Relaxed structures from a DFT study of Co on Si's site at the Frank partial of interstitial type in Si (Fd-3m)

They can include metastable forms and reference structures, such as a clean host or a free molecule. Learned potentials proposed many of the starting structures, and made any amorphous part.

The defect in the dipole's cell (CoSi623, charge +1), relaxed in r2SCAN:
624
Lattice="20.0514 -20.3168 -0.0005 20.2121 20.3168 -0.0013 0 0 15.3992" pbc="T T T"
Si 25.359 -12.393 0.013
Si 25.382 -10.047 0.039
Si 18.665 -9.747 0.021
Si 14.131 -9.144 0.017
Si 20.917 -8.996 0.031
Si 14.151 -6.755 0.047
Si 29.972 -4.166 0.047
Co 30.217 0.033 0.006
Si 29.939 4.317 0.015
Si 23.34 5.92 0.043
Si 25.568 6.81 0.023
Si 18.803 9.016 0.027
Si 21.05 9.771 0.009
Si 14.326 10.04 0.046
Si 14.334 12.384 0.017
Si 27.67 -9.524 0.071
Si 27.673 -7.137 0.068
Si 20.958 -6.641 0.058
Si 29.939 -6.564 0.055
Si 16.389 -5.888 0.062
Si 23.246 -5.948 0.062
Si 23.325 -3.565 0.081
Si 16.407 -3.51 0.105
Si 25.64 -2.858 0.077
Si 11.808 -2.809 0.119
Si 18.69 -2.733 0.101
Si 25.784 -0.424 0.109
Si 21.036 0.381 0.143
Si 28.079 0.569 0.132
Si 21.062 2.753 0.093
Si 14.174 2.887 0.15
Si 27.883 3.006 0.061
Si 23.339 3.539 0.077
Si 16.463 3.597 0.117
Si 16.503 5.972 0.08
Si 9.776 6.549 0.116
Si 18.782 6.665 0.059
Si 12.044 7.124 0.098
Si 12.041 9.505 0.074
Si 18.75 -0.362 0.161
Si 9.754 4.152 0.168
Si 14.186 0.469 0.264
Si 11.918 -0.296 0.424
Si 8.273 -1.335 1.479
Si 31.336 1.408 1.494
Si 5.984 -1.135 1.61
Si 33.576 -1.127 1.665
Si 5.923 1.127 1.673
Si 33.614 1.151 1.732
Si 19.707 -19.147 1.796
Si 6.379 -4.757 1.849
Si 8.5 -3.628 1.847
Si 35.713 -1.941 1.774
Si 3.808 1.955 1.765
Si 37.771 1.982 1.801
Si 22.117 16.011 1.845
Si 22.039 18.352 1.754
Si 19.885 19.157 1.782
Si 24.106 -16.062 1.884
Si 17.549 -15.991 1.874
Si 19.745 -15.201 1.88
Si 26.439 -13.254 1.938
Si 13.098 -13.173 1.895
Si 19.755 -12.868 1.913
Si 15.278 -12.209 1.911
Si 21.991 -12.141 1.923
Si 15.291 -9.853 1.938
Si 10.816 -9.548 1.911
Si 17.521 -9.002 1.949
Si 10.865 -7.171 1.9
Si 33.322 -4.74 1.9
Si 35.614 -4.254 1.882
Si 31.204 3.712 1.873
Si 6.354 4.737 1.902
Si 33.314 4.82 1.87
Si 28.832 7.272 1.93
Si 22.2 9.035 1.936
Si 28.887 9.643 1.914
Si 24.425 9.901 1.921
Si 17.703 12.148 1.917
Si 24.43 12.257 1.889
Si 19.936 12.881 1.899
Si 13.253 13.249 1.938
Si 26.613 13.233 1.875
Si 19.925 15.213 1.866
Si 28.744 -10.447 2.003
Si 22.022 -9.804 1.953
Si 24.299 -9.177 1.965
Si 31.002 -7.502 1.983
Si 24.335 -6.812 1.986
Si 17.546 -6.641 1.98
Si 26.618 -6.198 1.994
Si 12.991 -6.019 1.976
Si 19.814 -5.867 1.985
Si 26.688 -3.789 2.006
Si 12.981 -3.586 2.034
Si 19.862 -3.503 2.014
Si 28.98 -3.183 2.024
Si 22.164 -2.774 2.008
Si 15.246 -2.733 2.036
Si 22.25 -0.399 2.036
Si 24.566 0.364 2.034
Si 17.614 2.795 2.041
Si 24.509 2.765 2.002
Si 19.904 3.528 2.016
Si 26.735 3.678 2.011
Si 19.928 5.892 1.985
Si 26.721 6.102 1.964
Si 13.112 6.193 2.026
Si 22.188 6.673 1.967
Si 15.393 6.814 2.003
Si 8.695 7.487 2.025
Si 15.414 9.178 1.972
Si 17.688 9.812 1.95
Si 10.96 10.432 1.995
Si 29.209 -0.753 2.059
Si 17.599 0.42 2.092
Si 10.79 3.147 2.128
Si 13.074 3.787 2.066
Si 15.325 -0.34 2.159
Si 10.867 0.711 2.428
Si 8.804 -0.066 3.343
Si 30.941 0.193 3.469
Si 5 -1.921 3.558
Si 7.123 1.595 3.594
Si 20.712 -18.344 3.73
Si 32.526 -1.557 3.678
Si 2.839 -1.157 3.668
Si 36.755 -1.146 3.696
Si 2.803 1.157 3.695
Si 36.758 1.172 3.717
Si 34.605 1.945 3.657
Si 18.854 18.355 3.705
Si 20.815 -16.001 3.802
Si 23.036 -15.265 3.813
Si 16.456 -15.221 3.804
Si 16.434 -12.897 3.833
Si 23.076 -12.95 3.846
Si 18.647 -12.092 3.841
Si 11.968 -10.211 3.834
Si 9.713 -6.525 3.816
Si 5.173 -4.21 3.766
Si 9.729 -4.136 3.796
Si 32.268 -3.866 3.827
Si 7.434 3.879 3.824
Si 29.99 4.207 3.814
Si 34.497 4.246 3.793
Si 30 6.594 3.827
Si 32.135 7.742 3.823
Si 27.739 10.277 3.84
Si 21.05 12.113 3.826
Si 27.785 12.639 3.811
Si 23.26 12.928 3.811
Si 16.611 12.951 3.839
Si 23.216 15.25 3.776
Si 16.634 15.267 3.807
Si 18.846 16.011 3.786
Si 25.357 -12.394 3.864
Si 25.379 -10.05 3.889
Si 18.661 -9.75 3.871
Si 27.666 -9.526 3.923
Si 14.131 -9.15 3.865
Si 20.912 -9.002 3.881
Si 27.669 -7.141 3.923
Si 14.152 -6.759 3.896
Si 20.948 -6.649 3.908
Si 29.939 -6.577 3.929
Si 23.23 -5.962 3.913
Si 16.39 -5.89 3.909
Si 29.957 -4.183 3.946
Si 23.293 -3.583 3.934
Si 25.59 -2.882 3.933
Si 18.696 -2.733 3.942
Si 21.065 2.751 3.938
Si 27.949 2.856 3.899
Si 23.341 3.533 3.924
Si 23.341 5.917 3.893
Si 16.504 5.97 3.929
Si 18.783 6.664 3.907
Si 25.565 6.814 3.887
Si 12.043 7.127 3.945
Si 18.804 9.016 3.876
Si 25.581 9.204 3.854
Si 12.04 9.509 3.919
Si 21.05 9.771 3.859
Si 14.325 10.042 3.894
Si 14.334 12.386 3.861
Si 16.41 -3.51 3.95
Si 11.808 -2.809 3.97
Si 25.681 -0.458 3.986
Si 18.768 -0.363 3.992
Si 28.007 0.315 3.984
Si 21.064 0.378 3.96
Si 14.175 2.886 3.998
Si 16.464 3.595 3.964
Si 9.752 4.153 4.018
Si 9.775 6.55 3.965
Si 14.186 0.468 4.111
Si 11.919 -0.297 4.273
Si 8.267 -1.335 5.331
Si 5.976 -1.134 5.464
Si 5.919 1.128 5.528
Si 31.373 1.391 5.498
Si 35.807 -1.95 5.649
Si 33.704 -1.101 5.618
Si 33.652 1.164 5.582
Si 3.802 1.952 5.624
Si 22.033 18.356 5.601
Si 19.877 19.159 5.63
Si 19.685 -19.146 5.656
Si 24.101 -16.066 5.736
Si 17.539 -15.996 5.726
Si 19.738 -15.207 5.732
Si 13.09 -13.186 5.749
Si 10.867 -7.183 5.748
Si 6.378 -4.754 5.704
Si 35.621 -4.256 5.734
Si 8.499 -3.628 5.699
Si 37.742 1.976 5.665
Si 31.192 3.698 5.738
Si 33.313 4.805 5.734
Si 24.426 12.261 5.742
Si 19.935 12.884 5.747
Si 26.61 13.237 5.732
Si 19.926 15.216 5.714
Si 22.116 16.015 5.694
Si 26.436 -13.258 5.788
Si 19.748 -12.874 5.764
Si 15.272 -12.219 5.762
Si 21.985 -12.147 5.774
Si 15.285 -9.862 5.788
Si 22.015 -9.811 5.804
Si 10.818 -9.563 5.759
Si 24.291 -9.186 5.816
Si 17.514 -9.01 5.8
Si 31.006 -7.521 5.842
Si 24.32 -6.822 5.837
Si 17.537 -6.648 5.83
Si 26.602 -6.209 5.85
Si 12.992 -6.025 5.824
Si 19.802 -5.876 5.835
Si 33.329 -4.742 5.752
Si 24.503 2.747 5.846
Si 26.76 3.605 5.829
Si 6.35 4.734 5.752
Si 19.927 5.89 5.833
Si 26.734 6.051 5.799
Si 22.187 6.671 5.815
Si 28.85 7.222 5.764
Si 22.199 9.034 5.786
Si 15.415 9.175 5.817
Si 28.896 9.605 5.757
Si 17.688 9.811 5.798
Si 24.422 9.905 5.775
Si 10.961 10.419 5.848
Si 17.704 12.148 5.765
Si 13.255 13.245 5.785
Si 28.742 -10.454 5.852
Si 26.647 -3.801 5.862
Si 12.983 -3.59 5.882
Si 19.843 -3.512 5.864
Si 28.928 -3.169 5.891
Si 22.137 -2.786 5.86
Si 15.249 -2.735 5.883
Si 22.195 -0.409 5.891
Si 24.482 0.347 5.892
Si 17.607 0.418 5.93
Si 17.614 2.794 5.888
Si 19.903 3.525 5.861
Si 13.075 3.786 5.913
Si 13.113 6.192 5.873
Si 15.394 6.812 5.851
Si 8.692 7.483 5.874
Si 15.331 -0.341 6.002
Si 10.791 3.147 5.976
Si 28.88 -0.721 6.112
Si 10.873 0.71 6.275
Si 8.811 -0.066 7.189
Si 30.813 0.062 7.328
Si 4.985 -1.916 7.412
Si 7.132 1.595 7.44
Si 32.5 -1.591 7.529
Si 2.819 -1.157 7.528
Si 20.69 -18.349 7.592
Si 5.167 -4.204 7.616
Si 9.732 -4.14 7.644
Si 36.794 -1.143 7.581
Si 2.787 1.156 7.552
Si 36.721 1.172 7.591
Si 34.552 1.933 7.566
Si 23.211 15.255 7.627
Si 18.851 16.01 7.637
Si 18.883 18.355 7.574
Si 20.806 -16.006 7.655
Si 23.028 -15.271 7.664
Si 16.45 -15.232 7.661
Si 23.069 -12.956 7.697
Si 16.425 -12.908 7.687
Si 25.351 -12.402 7.714
Si 18.638 -12.101 7.693
Si 11.965 -10.223 7.686
Si 25.371 -10.06 7.739
Si 18.652 -9.759 7.722
Si 14.127 -9.158 7.717
Si 20.901 -9.013 7.731
Si 14.149 -6.766 7.746
Si 9.715 -6.532 7.662
Si 32.251 -3.892 7.675
Si 7.435 3.879 7.672
Si 29.966 4.164 7.686
Si 34.49 4.235 7.661
Si 23.342 5.913 7.739
Si 29.997 6.562 7.686
Si 25.574 6.795 7.72
Si 32.127 7.726 7.677
Si 18.802 9.016 7.726
Si 25.586 9.189 7.695
Si 21.047 9.773 7.708
Si 14.328 10.035 7.739
Si 27.75 10.253 7.683
Si 21.045 12.115 7.677
Si 14.342 12.377 7.705
Si 27.791 12.622 7.657
Si 16.616 12.947 7.69
Si 23.254 12.933 7.66
Si 16.642 15.263 7.657
Si 27.659 -9.538 7.773
Si 27.656 -7.157 7.773
Si 20.932 -6.662 7.759
Si 29.925 -6.592 7.772
Si 23.211 -5.979 7.765
Si 16.386 -5.895 7.76
Si 29.936 -4.198 7.787
Si 23.258 -3.602 7.787
Si 16.404 -3.515 7.802
Si 25.543 -2.903 7.793
Si 11.811 -2.811 7.818
Si 18.687 -2.737 7.796
Si 18.746 -0.366 7.846
Si 21.029 0.376 7.817
Si 21.058 2.749 7.786
Si 27.901 2.818 7.774
Si 14.175 2.886 7.847
Si 23.336 3.53 7.766
Si 16.465 3.594 7.813
Si 16.503 5.97 7.778
Si 9.776 6.548 7.814
Si 18.782 6.663 7.756
Si 12.045 7.119 7.794
Si 12.045 9.496 7.767
Si 25.527 -0.479 7.873
Si 9.753 4.152 7.867
Si 27.779 0.276 7.956
Si 14.193 0.467 7.959
Si 11.924 -0.298 8.12
Si 8.273 -1.336 9.174
Si 5.983 -1.134 9.308
Si 5.93 1.127 9.372
Si 31.205 1.272 9.437
Si 19.657 -19.148 9.521
Si 6.379 -4.755 9.546
Si 8.501 -3.628 9.544
Si 35.792 -1.949 9.508
Si 33.678 -1.124 9.468
Si 33.517 1.136 9.469
Si 3.815 1.952 9.465
Si 37.703 1.966 9.542
Si 22.113 16.015 9.549
Si 22.023 18.356 9.47
Si 19.861 19.158 9.515
Si 24.104 -16.065 9.583
Si 17.529 -16.005 9.586
Si 19.729 -15.213 9.586
Si 26.437 -13.259 9.637
Si 13.075 -13.21 9.604
Si 19.74 -12.881 9.615
Si 15.259 -12.232 9.615
Si 21.977 -12.156 9.625
Si 15.279 -9.873 9.639
Si 10.817 -9.567 9.608
Si 10.866 -7.185 9.597
Si 33.343 -4.769 9.585
Si 35.625 -4.259 9.578
Si 31.17 3.615 9.603
Si 6.351 4.733 9.601
Si 33.285 4.774 9.593
Si 26.726 6.056 9.649
Si 28.855 7.203 9.623
Si 22.198 9.033 9.632
Si 28.899 9.592 9.61
Si 24.422 9.903 9.611
Si 17.702 12.148 9.62
Si 24.427 12.259 9.584
Si 19.933 12.885 9.6
Si 13.26 13.225 9.627
Si 26.61 13.236 9.569
Si 19.922 15.218 9.57
Si 28.742 -10.457 9.702
Si 22.005 -9.822 9.654
Si 24.28 -9.202 9.666
Si 17.508 -9.017 9.651
Si 31.012 -7.539 9.676
Si 24.301 -6.843 9.688
Si 17.532 -6.655 9.682
Si 26.578 -6.241 9.7
Si 12.991 -6.026 9.675
Si 19.796 -5.882 9.689
Si 26.602 -3.845 9.711
Si 12.982 -3.591 9.733
Si 19.834 -3.518 9.719
Si 28.873 -3.24 9.726
Si 22.123 -2.79 9.72
Si 15.248 -2.736 9.736
Si 17.612 2.793 9.739
Si 24.478 2.752 9.7
Si 19.901 3.525 9.712
Si 26.731 3.62 9.684
Si 19.926 5.89 9.682
Si 13.113 6.19 9.725
Si 22.187 6.67 9.661
Si 15.394 6.813 9.701
Si 8.692 7.481 9.724
Si 15.414 9.177 9.67
Si 17.687 9.811 9.65
Si 10.963 10.407 9.69
Si 22.141 -0.412 9.759
Si 17.604 0.418 9.789
Si 24.399 0.354 9.773
Si 10.792 3.146 9.825
Si 13.076 3.785 9.764
Si 28.727 -0.819 9.932
Si 15.328 -0.342 9.856
Si 10.874 0.71 10.123
Si 8.812 -0.069 11.037
Si 30.628 -0.236 11.226
Si 5.004 -1.922 11.257
Si 7.134 1.594 11.29
Si 20.718 -18.347 11.424
Si 32.498 -1.644 11.389
Si 2.844 -1.158 11.373
Si 2.81 1.155 11.39
Si 34.444 1.912 11.449
Si 18.823 18.359 11.448
Si 20.816 -16.004 11.502
Si 23.035 -15.268 11.512
Si 16.432 -15.241 11.514
Si 23.072 -12.954 11.546
Si 16.417 -12.914 11.538
Si 18.633 -12.105 11.543
Si 11.964 -10.224 11.536
Si 9.713 -6.527 11.508
Si 5.173 -4.21 11.463
Si 9.73 -4.137 11.492
Si 32.277 -3.942 11.509
Si 36.711 -1.151 11.475
Si 36.642 1.166 11.459
Si 7.437 3.878 11.522
Si 34.464 4.221 11.523
Si 30.005 6.536 11.548
Si 32.124 7.724 11.531
Si 25.579 9.203 11.538
Si 27.741 10.27 11.519
Si 21.049 12.112 11.525
Si 27.787 12.634 11.499
Si 23.259 12.927 11.508
Si 16.61 12.95 11.543
Si 23.216 15.248 11.475
Si 16.631 15.267 11.513
Si 18.84 16.013 11.492
Si 25.354 -12.401 11.564
Si 25.374 -10.059 11.589
Si 18.651 -9.762 11.573
Si 27.66 -9.54 11.623
Si 14.126 -9.158 11.567
Si 20.902 -9.013 11.583
Si 27.663 -7.16 11.62
Si 14.148 -6.766 11.597
Si 20.934 -6.661 11.611
Si 29.937 -6.624 11.603
Si 23.214 -5.975 11.617
Si 16.385 -5.894 11.612
Si 29.965 -4.249 11.595
Si 23.265 -3.6 11.642
Si 25.548 -2.893 11.644
Si 21.053 2.752 11.641
Si 27.881 2.828 11.612
Si 23.326 3.538 11.623
Si 29.968 4.12 11.553
Si 23.336 5.92 11.59
Si 16.504 5.971 11.629
Si 18.783 6.663 11.607
Si 25.561 6.815 11.561
Si 12.045 7.122 11.645
Si 18.803 9.015 11.576
Si 12.043 9.501 11.62
Si 21.049 9.77 11.556
Si 14.326 10.04 11.593
Si 14.334 12.384 11.566
Si 16.404 -3.514 11.655
Si 11.81 -2.809 11.668
Si 18.687 -2.736 11.653
Si 25.504 -0.47 11.715
Si 18.744 -0.365 11.711
Si 21.026 0.379 11.695
Si 14.175 2.886 11.698
Si 16.465 3.595 11.665
Si 9.754 4.152 11.716
Si 9.777 6.548 11.664
Si 27.739 0.306 11.798
Si 14.19 0.468 11.811
Si 11.922 -0.297 11.971
Si 8.276 -1.336 13.026
Si 5.987 -1.135 13.159
Si 5.931 1.127 13.222
Si 19.692 -19.149 13.34
Si 3.816 1.954 13.313
Si 37.749 1.975 13.343
Si 22.041 18.351 13.305
Si 19.887 19.156 13.342
Si 24.107 -16.064 13.433
Si 17.547 -15.997 13.425
Si 19.743 -15.203 13.429
Si 10.865 -7.175 13.444
Si 6.38 -4.757 13.398
Si 35.607 -4.256 13.434
Si 8.501 -3.629 13.395
Si 35.648 -1.937 13.399
Si 33.474 -1.178 13.445
Si 29.362 -0.626 13.397
Si 33.466 1.091 13.383
Si 28.84 7.247 13.448
Si 28.891 9.624 13.444
Si 24.429 12.258 13.436
Si 19.935 12.881 13.447
Si 26.612 13.234 13.421
Si 19.924 15.213 13.415
Si 22.116 16.01 13.395
Si 26.438 -13.258 13.487
Si 13.077 -13.191 13.46
Si 19.753 -12.869 13.462
Si 15.263 -12.223 13.466
Si 21.991 -12.139 13.473
Si 15.282 -9.864 13.49
Si 22.025 -9.801 13.503
Si 10.816 -9.554 13.453
Si 24.304 -9.171 13.515
Si 17.512 -9.011 13.501
Si 31.005 -7.529 13.537
Si 24.346 -6.801 13.534
Si 17.537 -6.649 13.533
Si 26.635 -6.177 13.542
Si 12.991 -6.021 13.523
Si 19.803 -5.875 13.54
Si 33.321 -4.752 13.47
Si 26.721 -3.753 13.538
Si 29.035 -3.128 13.477
Si 24.487 2.763 13.549
Si 26.72 3.671 13.51
Si 31.148 3.67 13.52
Si 6.354 4.734 13.451
Si 33.278 4.793 13.453
Si 19.926 5.892 13.535
Si 26.718 6.094 13.485
Si 22.186 6.673 13.515
Si 22.199 9.035 13.485
Si 15.414 9.178 13.521
Si 17.688 9.811 13.499
Si 24.424 9.901 13.466
Si 10.961 10.414 13.546
Si 17.703 12.148 13.468
Si 13.251 13.239 13.493
Si 28.742 -10.457 13.552
Si 12.981 -3.587 13.583
Si 19.846 -3.511 13.572
Si 22.14 -2.781 13.574
Si 15.246 -2.733 13.587
Si 22.182 -0.404 13.628
Si 17.598 0.42 13.646
Si 24.461 0.363 13.648
Si 17.612 2.795 13.592
Si 19.901 3.528 13.567
Si 13.075 3.787 13.615
Si 13.113 6.193 13.575
Si 15.394 6.814 13.552
Si 8.694 7.481 13.574
Si 15.324 -0.34 13.71
Si 10.792 3.148 13.676
Si 10.872 0.711 13.975
Si 31.254 1.365 14.035
Si 8.811 -0.067 14.889
Si 5.002 -1.921 15.106
Si 7.132 1.594 15.142
Si 2.841 -1.158 15.219
Si 2.805 1.156 15.237
Si 34.61 1.919 15.229
Si 20.714 -18.342 15.267
Si 20.818 -16 15.35
Si 5.172 -4.21 15.314
Si 9.73 -4.137 15.344
Si 32.048 -1.469 15.309
Si 36.766 -1.156 15.269
Si 36.771 1.162 15.27
Si 34.506 4.226 15.346
Si 23.216 15.248 15.325
Si 18.846 16.004 15.337
Si 18.862 18.347 15.265
Si 23.038 -15.263 15.361
Si 16.458 -15.225 15.352
Si 16.435 -12.899 15.383
Si 23.078 -12.948 15.395
Si 18.649 -12.091 15.39
Si 11.966 -10.193 15.385
Si 9.713 -6.527 15.36
Si 32.287 -3.818 15.386
Si 7.436 3.879 15.373
Si 29.98 6.67 15.394
Si 32.13 7.767 15.381
Si 25.583 9.2 15.395
Si 27.744 10.268 15.374
Si 21.049 12.113 15.375
Si 27.788 12.633 15.351
Si 16.611 12.95 15.39
Si 23.26 12.927 15.359
Si 16.63 15.266 15.359
